Relaxed structures from a DFT study of SF6 adsorbed on chlorinated monoclinic HfO2(-111), with 2.3 terminal Cl and 6.9 bridging Cl per nm²

They can include metastable forms and reference structures, such as a clean host or a free molecule. Learned potentials proposed many of the starting structures, and made any amorphous part.

A slab (Cl24F6Hf36O60S), relaxed in r2SCAN+rVV10 with the first 42 atoms held:
127
Lattice="11.8704 0 0 -4.9449 11.0328 0 0 0 32" pbc="T T F"
Cl 4.511 2.11 5
Cl -1.092 5.788 5.001
Cl 5.171 9.465 5
Cl -0.351 2.509 5.469
Cl 5.913 6.187 5.468
Cl 0.31 9.863 5.469
Cl 7.944 3.608 5.684
Cl 2.34 7.286 5.684
Cl -3.265 10.963 5.684
Cl 7.888 0.628 5.99
Cl 2.283 4.305 5.99
Cl -3.322 7.982 5.99
O 10.39 0.469 7.192
Hf 9.594 2.335 7.177
O 4.785 4.146 7.191
Hf 3.989 6.012 7.177
O -0.821 7.824 7.192
Hf -1.616 9.69 7.177
Hf 3.752 2.41 7.281
Hf -1.853 6.087 7.281
Hf 4.412 9.765 7.281
O 4.139 0.48 7.472
O -1.466 4.158 7.473
O 4.799 7.835 7.473
Hf 6.124 0.074 7.667
Hf 0.519 3.752 7.667
Hf 6.784 7.429 7.666
O 1.78 2.051 7.759
O 8.045 5.729 7.76
O 2.44 9.406 7.759
Hf 0.452 0.42 7.875
Hf 6.717 4.098 7.874
Hf 1.112 7.775 7.874
O 5.896 2.092 8.122
O 0.29 5.77 8.122
O 6.556 9.447 8.122
O -0.585 2.196 8.509
O 5.681 5.873 8.509
O 0.076 9.551 8.509
O 8.383 2.891 8.671
O 2.777 6.569 8.671
O -2.828 10.246 8.671
O 3.76 2.921 9.389
O -1.845 6.598 9.388
O 4.42 10.276 9.388
O 6.624 0.19 9.748
O 1.019 3.868 9.748
O 7.284 7.545 9.748
O 0.229 0.289 9.985
O 6.495 3.966 9.986
O 0.889 7.644 9.986
Hf 5.438 2.033 10.284
Hf -0.167 5.71 10.284
Hf 6.098 9.387 10.283
O 4.192 0.409 10.45
O -1.414 4.087 10.451
O 4.852 7.764 10.451
Hf -0.273 2.315 10.622
Hf 5.992 5.993 10.623
Hf 0.387 9.67 10.623
Hf 8.527 3.477 10.667
Hf 2.922 7.154 10.667
Hf -2.682 10.833 10.666
O 9.672 1.691 10.829
O 4.067 5.369 10.828
O -1.538 9.047 10.829
Hf 8.429 0.061 10.982
Hf 2.824 3.739 10.982
Hf -2.781 7.416 10.981
O 1.754 1.82 11.295
O 8.02 5.497 11.296
O 2.414 9.175 11.296
O 7.238 1.908 11.517
O 1.633 5.586 11.517
O -3.971 9.264 11.515
O 4.496 2.842 11.884
O -1.108 6.521 11.883
O 5.157 10.197 11.884
O -0.123 2.906 12.642
O 6.142 6.581 12.642
O 0.537 10.26 12.643
O -2.364 10.943 12.75
O 8.843 3.585 12.751
O 3.238 7.263 12.751
O 7.975 0.001 13.145
O 2.37 3.678 13.146
O -3.235 7.356 13.144
Hf 1.547 1.678 13.412
Hf 7.811 5.355 13.412
Hf 2.206 9.032 13.413
O 0.208 0.061 13.504
O 6.472 3.735 13.509
O 0.867 7.413 13.508
Hf 7.731 2.022 13.573
Hf 2.126 5.7 13.573
Hf -3.477 9.379 13.567
O 9.716 1.623 13.808
O 4.11 5.3 13.808
O -1.494 8.978 13.809
Hf 4.499 3.369 13.993
Hf -1.107 7.047 13.992
Hf 5.16 10.724 13.99
O 3.462 1.629 14.118
Hf -1.354 3.443 14.136
O -2.142 5.306 14.113
Hf 4.91 7.121 14.137
O 4.122 8.984 14.115
Hf -0.694 10.798 14.138
Cl 6.646 8.822 15.249
Cl 5.985 1.467 15.268
Cl 0.378 5.144 15.267
Cl 0.311 2.165 15.607
Cl 6.578 5.847 15.606
Cl 0.972 9.521 15.608
Cl 8.591 3.26 15.812
Cl 2.983 6.935 15.81
Cl -2.623 10.611 15.812
Cl 3.783 3.667 16.289
Cl -1.828 7.341 16.287
Cl 4.434 11.02 16.283
F 5.268 8.078 17.983
F 6.784 9.679 18.327
F 7.389 7.541 18.398
S 6.302 8.414 19.131
F 5.82 7.147 19.928
F 5.212 9.286 19.851
F 7.331 8.744 20.272

A slab (Cl24F6Hf36O60S), relaxed in r2SCAN+rVV10 with the first 42 atoms held:
127
Lattice="11.8704 0 0 -4.9449 11.0328 0 0 0 32" pbc="T T F"
Cl 4.511 2.11 5
Cl -1.092 5.788 5.001
Cl 5.171 9.465 5
Cl -0.351 2.509 5.469
Cl 5.913 6.187 5.468
Cl 0.31 9.863 5.469
Cl 7.944 3.608 5.684
Cl 2.34 7.286 5.684
Cl -3.265 10.963 5.684
Cl 7.888 0.628 5.99
Cl 2.283 4.305 5.99
Cl -3.322 7.982 5.99
O 10.39 0.469 7.192
Hf 9.594 2.335 7.177
O 4.785 4.146 7.191
Hf 3.989 6.012 7.177
O -0.821 7.824 7.192
Hf -1.616 9.69 7.177
Hf 3.752 2.41 7.281
Hf -1.853 6.087 7.281
Hf 4.412 9.765 7.281
O 4.139 0.48 7.472
O -1.466 4.158 7.473
O 4.799 7.835 7.473
Hf 6.124 0.074 7.667
Hf 0.519 3.752 7.667
Hf 6.784 7.429 7.666
O 1.78 2.051 7.759
O 8.045 5.729 7.76
O 2.44 9.406 7.759
Hf 0.452 0.42 7.875
Hf 6.717 4.098 7.874
Hf 1.112 7.775 7.874
O 5.896 2.092 8.122
O 0.29 5.77 8.122
O 6.556 9.447 8.122
O -0.585 2.196 8.509
O 5.681 5.873 8.509
O 0.076 9.551 8.509
O 8.383 2.891 8.671
O 2.777 6.569 8.671
O -2.828 10.246 8.671
O 3.76 2.921 9.388
O -1.846 6.598 9.389
O 4.42 10.276 9.388
O 6.624 0.19 9.748
O 1.019 3.868 9.748
O 7.284 7.545 9.748
O 0.229 0.289 9.986
O 6.495 3.967 9.985
O 0.889 7.644 9.986
Hf 5.438 2.032 10.283
Hf -0.167 5.71 10.284
Hf 6.099 9.387 10.284
O 4.191 0.409 10.451
O -1.413 4.087 10.451
O 4.852 7.764 10.451
Hf -0.273 2.315 10.623
Hf 5.993 5.993 10.623
Hf 0.387 9.67 10.622
Hf 8.528 3.478 10.666
Hf 2.922 7.154 10.667
Hf -2.683 10.832 10.667
O 9.672 1.691 10.829
O 4.067 5.369 10.828
O -1.538 9.046 10.828
Hf 8.43 0.061 10.981
Hf 2.824 3.739 10.982
Hf -2.781 7.417 10.982
O 1.754 1.819 11.296
O 8.02 5.497 11.296
O 2.415 9.174 11.295
O 7.239 1.909 11.515
O 1.633 5.585 11.517
O -3.972 9.263 11.517
O 4.497 2.842 11.884
O -1.109 6.52 11.885
O 5.158 10.198 11.883
O -0.123 2.905 12.643
O 6.143 6.583 12.642
O 0.537 10.258 12.642
O 8.847 3.587 12.75
O 3.238 7.262 12.751
O -2.367 10.94 12.751
O 7.976 0.001 13.144
O 2.37 3.678 13.145
O -3.235 7.355 13.146
Hf 1.546 1.677 13.413
Hf 7.812 5.355 13.412
Hf 2.207 9.032 13.412
O 0.207 0.057 13.508
O 6.474 3.737 13.505
O 0.868 7.412 13.509
Hf 7.733 2.023 13.567
Hf 2.126 5.699 13.572
Hf -3.479 9.377 13.572
O 9.717 1.622 13.809
O 4.111 5.3 13.808
O -1.495 8.977 13.808
Hf 4.5 3.368 13.99
Hf -1.106 7.046 13.993
Hf 5.159 10.724 13.992
O 3.462 1.628 14.115
Hf -1.354 3.443 14.139
O -2.142 5.306 14.118
Hf 4.911 7.12 14.137
O 4.123 8.983 14.113
Hf -0.695 10.798 14.137
Cl 5.986 1.465 15.249
Cl 0.38 5.144 15.268
Cl 6.644 8.821 15.267
Cl 0.312 2.166 15.608
Cl 6.577 5.843 15.607
Cl 0.973 9.523 15.605
Cl 8.588 3.256 15.812
Cl 2.986 6.937 15.812
Cl -2.622 10.613 15.81
Cl 3.777 3.664 16.285
Cl -1.822 7.344 16.289
Cl 4.439 11.018 16.287
F 4.62 0.693 17.99
F 6.129 2.301 18.337
F 6.749 0.166 18.376
S 5.664 1.022 19.131
F 4.576 1.878 19.873
F 0.255 10.775 19.917
F 6.703 1.347 20.265

A slab (Cl24F6Hf36O60S), relaxed in r2SCAN+rVV10 with the first 42 atoms held:
127
Lattice="11.8704 0 0 -4.9449 11.0328 0 0 0 32" pbc="T T F"
Cl 4.511 2.11 5
Cl -1.092 5.788 5.001
Cl 5.171 9.465 5
Cl -0.351 2.509 5.469
Cl 5.913 6.187 5.468
Cl 0.31 9.863 5.469
Cl 7.944 3.608 5.684
Cl 2.34 7.286 5.684
Cl -3.265 10.963 5.684
Cl 7.888 0.628 5.99
Cl 2.283 4.305 5.99
Cl -3.322 7.982 5.99
O 10.39 0.469 7.192
Hf 9.594 2.335 7.177
O 4.785 4.146 7.191
Hf 3.989 6.012 7.177
O -0.821 7.824 7.192
Hf -1.616 9.69 7.177
Hf 3.752 2.41 7.281
Hf -1.853 6.087 7.281
Hf 4.412 9.765 7.281
O 4.139 0.48 7.472
O -1.466 4.158 7.473
O 4.799 7.835 7.473
Hf 6.124 0.074 7.667
Hf 0.519 3.752 7.667
Hf 6.784 7.429 7.666
O 1.78 2.051 7.759
O 8.045 5.729 7.76
O 2.44 9.406 7.759
Hf 0.452 0.42 7.875
Hf 6.717 4.098 7.874
Hf 1.112 7.775 7.874
O 5.896 2.092 8.122
O 0.29 5.77 8.122
O 6.556 9.447 8.122
O -0.585 2.196 8.509
O 5.681 5.873 8.509
O 0.076 9.551 8.509
O 8.383 2.891 8.671
O 2.777 6.569 8.671
O -2.828 10.246 8.671
O 3.76 2.921 9.389
O -1.846 6.598 9.388
O 4.419 10.276 9.388
O 6.624 0.19 9.748
O 1.019 3.868 9.747
O 7.284 7.545 9.747
O 0.229 0.289 9.985
O 6.495 3.966 9.986
O 0.889 7.644 9.986
Hf 5.438 2.032 10.284
Hf -0.167 5.71 10.284
Hf 6.098 9.387 10.283
O 4.192 0.409 10.45
O -1.414 4.087 10.451
O 4.851 7.764 10.451
Hf -0.273 2.315 10.623
Hf 5.992 5.992 10.622
Hf 0.387 9.67 10.623
Hf 8.527 3.476 10.667
Hf 2.922 7.154 10.667
Hf -2.682 10.833 10.666
O 9.672 1.691 10.829
O 4.067 5.369 10.828
O -1.538 9.047 10.829
Hf 8.429 0.061 10.982
Hf 2.824 3.739 10.982
Hf -2.781 7.416 10.981
O 1.754 1.82 11.296
O 8.02 5.497 11.295
O 2.414 9.174 11.296
O 7.238 1.908 11.517
O 1.633 5.585 11.517
O -3.972 9.264 11.515
O 4.496 2.842 11.884
O -1.108 6.521 11.883
O 5.157 10.197 11.884
O -0.123 2.905 12.642
O 6.141 6.581 12.642
O 0.537 10.26 12.643
O 8.843 3.585 12.751
O 3.238 7.263 12.751
O -2.364 10.942 12.75
O 7.975 0 13.145
O 2.37 3.678 13.146
O -3.235 7.356 13.144
Hf 1.547 1.678 13.412
Hf 7.811 5.355 13.412
Hf 2.206 9.032 13.413
O 0.208 0.06 13.505
O 6.472 3.734 13.508
O 0.867 7.413 13.508
Hf 7.731 2.021 13.572
Hf 2.125 5.699 13.572
Hf -3.478 9.378 13.567
O 9.716 1.622 13.808
O 4.11 5.299 13.808
O -1.494 8.977 13.809
Hf 4.499 3.369 13.993
Hf -1.107 7.046 13.992
Hf 5.16 10.723 13.99
O 3.462 1.628 14.118
Hf -1.355 3.443 14.136
O -2.143 5.306 14.113
Hf 4.91 7.12 14.137
O 4.122 8.983 14.115
Hf -0.694 10.798 14.138
Cl 5.985 1.466 15.268
Cl 0.378 5.144 15.267
Cl 6.646 8.821 15.251
Cl 0.311 2.165 15.607
Cl 6.577 5.845 15.604
Cl 0.972 9.521 15.608
Cl 8.591 3.259 15.812
Cl 2.982 6.935 15.809
Cl -2.623 10.611 15.812
Cl 3.783 3.667 16.289
Cl -1.828 7.341 16.286
Cl 4.436 11.018 16.285
F 5.26 8.01 17.975
F 7.391 7.495 18.371
F 6.75 9.624 18.368
S 6.291 8.326 19.132
F 5.831 7.026 19.887
F 5.188 9.156 19.881
F 7.316 8.637 20.282

A slab (Cl24F6Hf36O60S), relaxed in r2SCAN+rVV10 with the first 42 atoms held:
127
Lattice="11.8704 0 0 -4.9449 11.0328 0 0 0 32" pbc="T T F"
Cl 4.511 2.11 5
Cl -1.092 5.788 5.001
Cl 5.171 9.465 5
Cl -0.351 2.509 5.469
Cl 5.913 6.187 5.468
Cl 0.31 9.863 5.469
Cl 7.944 3.608 5.684
Cl 2.34 7.286 5.684
Cl -3.265 10.963 5.684
Cl 7.888 0.628 5.99
Cl 2.283 4.305 5.99
Cl -3.322 7.982 5.99
O 10.39 0.469 7.192
Hf 9.594 2.335 7.177
O 4.785 4.146 7.191
Hf 3.989 6.012 7.177
O -0.821 7.824 7.192
Hf -1.616 9.69 7.177
Hf 3.752 2.41 7.281
Hf -1.853 6.087 7.281
Hf 4.412 9.765 7.281
O 4.139 0.48 7.472
O -1.466 4.158 7.473
O 4.799 7.835 7.473
Hf 6.124 0.074 7.667
Hf 0.519 3.752 7.667
Hf 6.784 7.429 7.666
O 1.78 2.051 7.759
O 8.045 5.729 7.76
O 2.44 9.406 7.759
Hf 0.452 0.42 7.875
Hf 6.717 4.098 7.874
Hf 1.112 7.775 7.874
O 5.896 2.092 8.122
O 0.29 5.77 8.122
O 6.556 9.447 8.122
O -0.585 2.196 8.509
O 5.681 5.873 8.509
O 0.076 9.551 8.509
O 8.383 2.891 8.671
O 2.777 6.569 8.671
O -2.828 10.246 8.671
O 3.76 2.921 9.389
O -1.846 6.599 9.389
O 4.42 10.276 9.388
O 6.624 0.19 9.748
O 1.019 3.868 9.748
O 7.284 7.545 9.747
O 0.229 0.289 9.986
O 6.495 3.967 9.985
O 0.889 7.644 9.986
Hf 5.438 2.032 10.284
Hf -0.167 5.71 10.284
Hf 6.099 9.387 10.284
O 4.191 0.409 10.45
O -1.413 4.087 10.451
O 4.852 7.764 10.451
Hf -0.273 2.316 10.623
Hf 5.993 5.993 10.623
Hf 0.387 9.67 10.622
Hf 8.528 3.478 10.666
Hf 2.922 7.154 10.667
Hf -2.683 10.832 10.667
O 9.672 1.692 10.829
O 4.067 5.368 10.828
O -1.538 9.046 10.828
Hf 8.43 0.062 10.98
Hf 2.824 3.738 10.982
Hf -2.781 7.417 10.982
O 1.754 1.82 11.296
O 8.02 5.498 11.296
O 2.415 9.174 11.294
O 7.239 1.91 11.515
O 1.633 5.585 11.517
O -3.972 9.263 11.516
O 4.497 2.841 11.884
O -1.109 6.52 11.884
O 5.157 10.198 11.883
O -0.123 2.905 12.643
O 6.142 6.583 12.642
O 0.536 10.261 12.641
O 8.846 3.587 12.75
O 3.239 7.262 12.75
O -2.366 10.941 12.75
O 7.976 0.001 13.143
O 2.371 3.677 13.147
O -3.235 7.356 13.147
Hf 1.547 1.677 13.413
Hf 7.813 5.356 13.412
Hf 2.207 9.033 13.41
O 0.206 0.058 13.506
O 6.473 3.737 13.506
O 0.868 7.412 13.508
Hf 7.733 2.023 13.568
Hf 2.126 5.699 13.572
Hf -3.48 9.378 13.572
O 9.716 1.623 13.809
O 4.111 5.299 13.809
O -1.494 8.977 13.807
Hf 4.5 3.368 13.993
Hf -1.105 7.047 13.994
Hf 5.159 10.724 13.991
O 3.462 1.628 14.119
Hf -1.354 3.444 14.138
O -2.142 5.307 14.119
Hf 4.911 7.12 14.137
O 4.123 8.983 14.112
Hf -0.694 10.798 14.137
Cl 5.988 1.466 15.256
Cl 0.381 5.143 15.267
Cl 6.642 8.823 15.266
Cl 0.312 2.166 15.607
Cl 6.58 5.846 15.606
Cl 0.975 9.522 15.601
Cl 8.589 3.257 15.812
Cl 2.986 6.937 15.812
Cl -2.629 10.61 15.804
Cl 3.79 3.665 16.29
Cl -1.812 7.348 16.291
Cl 4.433 11.018 16.285
F 4.465 0.717 17.924
F 6.621 0.292 18.295
F 0.137 9.793 18.788
S 5.316 0.268 19.178
F 5.546 1.776 19.557
F 4.009 0.245 20.051
F 1.218 10.851 20.423
